Relaxed surfaces of Sr2RuO4 (I4/mmm)

Miller indices refer to the conventional cell with roughly a = 3.9 Å, c = 12.7 Å. A slab's termination, or an adsorbate's site, needn't be the most stable one. Unless it was free, the lattice is the bulk crystal's, which may come from another functional.

A (110) slab (32 O, 8 Ru and 16 Sr atoms, net moment 24 μB), relaxed in r2SCAN:
56
Lattice="6.9166 0 0 -2.5409 10.0952 0 0 0 26.4027" pbc="T T F"
O 0.469 1.085 7.911
O 2.657 6.132 7.911
Ru 1.074 2.482 8.966
Ru 3.262 7.529 8.966
Sr 5.226 0.821 9.118
O 2.936 1.787 9.107
O -0.706 3.365 9.108
Sr 3.941 4.375 9.117
Sr 0.497 5.868 9.118
O 5.124 6.835 9.107
O 1.482 8.412 9.108
Sr -0.788 9.423 9.117
O 1.721 3.972 10.19
O 3.909 9.02 10.19
O 0.599 1.383 10.675
O 2.787 6.431 10.675
O 5.026 0.782 11.794
Sr 2.789 1.778 11.819
Sr -0.61 3.25 11.819
O 4.051 4.204 11.794
Ru 2.17 5.008 11.826
O 0.297 5.83 11.794
Sr 4.976 6.826 11.819
Sr 1.578 8.298 11.819
O -0.678 9.251 11.794
Ru 4.358 10.056 11.826
O 1.551 3.581 13.036
O 3.739 8.628 13.036
O 0.457 1.057 13.367
O 2.645 6.105 13.367
Sr 5.213 0.726 14.583
O 2.957 1.68 14.608
Ru 1.076 2.485 14.577
O -0.797 3.306 14.609
Sr 3.882 4.302 14.584
Sr 0.484 5.774 14.583
O 5.145 6.728 14.608
Ru 3.264 7.532 14.577
O 1.391 8.354 14.609
Sr -0.846 9.35 14.584
O 1.693 3.907 15.728
O 3.881 8.954 15.728
O 0.627 1.449 16.213
O 2.815 6.496 16.213
O 5.117 0.841 17.295
Sr 2.847 1.851 17.285
Sr -0.597 3.345 17.285
O 4.03 4.311 17.296
O 0.388 5.889 17.295
Sr 5.035 6.899 17.285
Sr 1.591 8.392 17.285
O -0.698 9.359 17.296
Ru 2.168 5.005 17.437
Ru 4.356 10.053 17.437
O 1.563 3.609 18.492
O 3.751 8.656 18.492

A (100) slab (24 O, 6 Ru and 12 Sr atoms, net moment 16 μB), relaxed in r2SCAN:
42
Lattice="3.8901 0 0 0 12.6922 0 0 0 25.1251" pbc="T T F"
O 1.945 6.346 7.497
Ru 0 0 7.623
O 1.945 0 7.658
Sr 0 4.43 7.83
Sr 0 8.263 7.83
O 0 1.966 7.857
O 0 10.727 7.857
O 1.945 4.283 9.478
O 0 6.346 9.52
Ru 1.945 6.346 9.466
O 1.945 8.409 9.478
Sr 1.945 1.771 9.587
Sr 1.945 10.921 9.587
O 0 0 9.788
O 1.945 6.346 11.456
Sr 0 4.497 11.58
Sr 0 8.196 11.58
Ru 0 0 11.684
O 1.945 0 11.692
O 0 2.04 11.704
O 0 10.652 11.704
O 1.945 4.306 13.422
O 0 6.346 13.434
Ru 1.945 6.346 13.441
O 1.945 8.387 13.422
Sr 1.945 1.849 13.545
Sr 1.945 10.843 13.545
O 0 0 13.669
O 1.945 6.346 15.337
Sr 0 4.575 15.539
Sr 0 8.117 15.539
O 1.945 0 15.605
O 0 2.063 15.647
O 0 10.629 15.647
Ru 0 0 15.659
Sr 1.945 1.917 17.295
O 1.945 4.38 17.268
O 1.945 8.312 17.268
Sr 1.945 10.776 17.295
O 0 6.346 17.467
Ru 1.945 6.346 17.502
O 0 0 17.628

A (211) slab (24 O, 6 Ru and 12 Sr atoms, net moment 12 μB), relaxed in r2SCAN with the first 16 atoms held:
42
Lattice="6.9166 0 0 -3.2818 8.0556 0 0 0 25.4894" pbc="T T F"
Sr 1.932 6.423 10.895
O 5.276 3.089 11.147
Sr -1.579 7.81 11.399
O 3.938 0.665 11.73
Ru 5.823 1.433 12.009
O 4.182 5.461 12.009
O 0.79 2.201 12.288
Sr 3.026 3.111 12.619
O 3.088 7.833 12.871
Sr -0.485 4.499 13.123
O 1.751 5.409 13.454
O 5.276 2.149 13.732
Ru 3.635 6.177 13.732
O -1.397 6.945 14.011
Sr 0.838 7.855 14.342
O 4.182 4.521 14.594
O -0.606 1.604 7.703
Sr -0.592 6.521 8.212
O 1.602 7.435 8.548
Ru 6.719 0.094 8.572
O -1.543 4.091 8.595
O 1.844 0.691 8.844
Sr 4.076 1.771 9.075
O 4.131 6.378 9.408
Sr 0.584 2.997 9.627
O 2.871 3.908 10.101
Ru 4.685 4.722 10.198
O 6.549 0.703 10.357
O -0.359 5.552 10.532
Sr 0.632 1.25 14.716
O 2.873 2.074 15.275
Ru 4.77 2.963 15.643
O 3.076 6.636 15.601
O -0.313 3.748 15.653
Sr 1.961 4.505 15.906
Sr -1.512 5.917 16.455
O 0.727 7.214 16.813
O 5.344 1.571 16.907
Ru 2.642 7.876 16.941
O 0.879 0.182 17.182
O 3.957 3.794 17.181
Sr 2.994 1.294 17.573

A (312) slab (36 O, 9 Ru and 18 Sr atoms, net moment 18 μB), relaxed in r2SCAN with the first 23 atoms held:
63
Lattice="6.9166 0 0 2.5409 11.4969 0 0 0 25.9158" pbc="T T F"
Ru 2.541 8.864 10.97
Sr 6.432 3.764 11.323
O 4.425 9.582 11.361
O 5.276 1.35 11.574
O 3.088 7.098 11.574
O 1.751 4.615 11.787
Sr 6.661 10.432 11.824
Ru 3.635 5.332 12.177
Sr 0.609 0.232 12.531
O 5.519 6.049 12.568
O 4.182 3.566 12.781
O 8.911 9.314 12.781
O 2.844 1.083 12.994
Sr 7.755 6.9 13.032
Ru 4.729 1.8 13.385
Sr 4.244 8.196 13.738
O 6.613 2.517 13.776
O 5.276 0.034 13.989
O 3.088 5.782 13.989
Sr 1.932 3.368 14.24
O 6.479 9.047 14.202
Ru 8.364 9.764 14.593
Sr 5.338 4.664 14.946
O 5.377 4.048 6.78
Sr 7.452 2.968 7.868
O 6.588 0.486 7.969
O 5.739 8.945 8.239
O 2.816 3.92 8.326
Sr 7.821 9.68 8.265
Ru 4.699 4.308 8.359
Sr 4.342 10.625 8.939
O 6.549 5.031 9.057
O 2.937 8.359 9.164
O 5.28 2.722 9.336
O 4.069 0.187 9.467
Sr 1.869 6.009 9.545
Ru 5.867 0.915 9.658
Sr 5.336 7.344 9.903
O 0.773 1.694 10.156
O 4.13 4.969 10.354
O 8.973 10.677 10.396
Sr 3.073 2.476 10.599
O 7.603 8.15 10.686
O 3.35 10.505 15.004
O 4.182 2.188 15.165
O 1.992 7.983 15.174
Sr 5.524 11.417 15.233
O 7.589 5.443 15.452
Ru 2.563 6.221 15.887
Sr 6.448 1.161 16.112
O 4.417 7 16.077
O 3.088 4.425 16.404
Sr 6.706 7.732 16.46
O 8.062 10.137 16.634
O 1.877 2.058 16.781
Ru 3.739 2.727 17.18
O 5.595 3.339 17.222
Sr 3.207 8.848 17.266
Sr 7.834 4.261 17.642
O 1.849 6.706 17.599
Ru 6.739 10.726 17.865
O 4.393 1.015 18.05
O 5.492 9.425 17.994

A (312) slab (36 O, 9 Ru and 18 Sr atoms, net moment 20 μB), relaxed in r2SCAN with the first 27 atoms held:
63
Lattice="6.9166 0 0 2.5409 11.4969 0 0 0 26.7703" pbc="T T F"
Sr 6.432 3.764 11.323
O 4.425 9.582 11.361
O 5.276 1.35 11.574
O 3.088 7.098 11.574
O 1.751 4.615 11.787
Sr 6.661 10.432 11.824
Ru 3.635 5.332 12.177
Sr 0.609 0.232 12.531
O 5.519 6.049 12.568
O 4.182 3.566 12.781
O 8.911 9.314 12.781
O 2.844 1.083 12.994
Sr 7.755 6.9 13.032
Ru 4.729 1.8 13.385
Sr 4.244 8.196 13.738
O 6.613 2.517 13.776
O 5.276 0.034 13.989
O 3.088 5.782 13.989
Sr 1.932 3.368 14.24
O 6.479 9.047 14.202
Ru 8.364 9.764 14.593
Sr 5.338 4.664 14.946
O 3.331 10.481 14.984
O 4.182 2.25 15.197
O 1.994 7.998 15.197
O 7.573 5.515 15.41
Sr 5.567 11.332 15.447
Sr 0.663 2.767 7.919
O 6.707 0.398 7.962
O 5.199 2.415 8.486
O 2.771 3.85 8.474
Ru 4.638 4.148 8.759
O 6.539 4.781 8.971
Sr 4.147 10.751 9.059
O 3.234 8.335 9.193
O 3.896 0.2 9.538
Ru 5.749 0.779 9.536
Sr 1.851 6.013 9.545
O 0.733 1.673 10.107
O 4.21 5.181 10.259
Sr 5.315 7.364 10.309
O 8.95 10.663 10.434
Sr 2.991 2.37 10.727
O 7.597 8.046 10.664
Ru 2.526 8.832 10.88
Ru 2.57 6.241 15.862
O 4.401 6.993 16.123
Sr 6.395 1.127 16.231
O 7.648 10.363 16.326
O 3.031 4.419 16.358
Sr 6.663 7.889 16.655
O 1.84 2.057 17.032
Ru 3.783 2.765 17.217
O 5.578 3.427 17.262
Sr 3.151 8.934 17.404
Sr 7.814 4.355 17.622
O 1.883 6.628 17.566
O 5.394 10.004 17.753
O 4.25 1.02 17.978
Ru 7.447 10.568 18.215
O 9.305 11.207 18.375
O 7.825 8.904 18.777
Sr 2.015 0.405 18.851

A (310) slab (36 O, 9 Ru and 18 Sr atoms, net moment 12 μB), relaxed in r2SCAN with the first 28 atoms held:
63
Lattice="8.8377 0 0 0.2763 8.8334 0 0 0 25.8562" pbc="T T F"
Sr 2.189 0.408 10.775
O 3.938 2.104 10.775
Ru 5.413 3.533 10.775
O 6.888 4.963 10.775
Sr 8.638 6.658 10.775
O 6.697 2.208 11.39
O 2.417 6.625 11.39
Ru 7.982 0.883 12.005
O 0.619 2.313 12.005
Sr 2.368 4.008 12.005
Sr 5.033 6.592 12.005
O 6.783 8.287 12.005
O 4.985 3.975 12.621
O 0.704 8.392 12.621
Sr 4.937 1.358 13.236
Sr 7.602 3.942 13.236
O 0.514 5.637 13.236
Ru 1.989 7.067 13.236
O 3.463 8.496 13.236
O 7.553 1.325 13.851
O 3.273 5.742 13.851
Sr 1.333 1.292 14.466
O 3.082 2.987 14.466
Ru 4.557 4.417 14.466
O 6.032 5.846 14.466
Sr 7.781 7.542 14.466
O 5.841 3.092 15.081
O 1.561 7.508 15.081
O 7.627 1.249 7.776
O 3.491 5.517 7.787
Ru 0.292 8.818 8.24
O 1.402 1.407 8.516
Sr 3.135 3.149 8.492
Sr 5.869 5.799 8.492
O 7.664 7.476 8.516
O 1.625 7.442 8.816
O 5.764 3.171 8.943
Ru 2.851 6.177 9.387
Sr 5.891 0.477 9.49
Sr 8.453 2.96 9.49
O 1.486 4.697 9.623
O 4.373 7.495 9.623
O 8.468 0.382 10.279
O 4.11 4.877 10.292
Sr 1.451 4.966 15.588
Sr 4.105 7.539 15.588
O 5.594 0.353 15.753
Ru 7.093 1.8 15.769
O 8.587 3.253 15.753
O 8.378 0.474 16.354
O 4.291 4.691 16.388
Sr 4.061 2.258 16.831
Sr 6.73 4.845 16.831
O 2.207 0.664 16.931
O 8.381 6.648 16.931
Ru 1.113 7.97 17.14
O 6.667 2.239 17.678
Sr 0.544 2.283 17.858
O 2.298 3.97 17.872
Ru 3.456 5.553 17.872
O 5.074 6.661 17.872
Sr 6.815 8.361 17.858
O 2.204 6.845 18.179
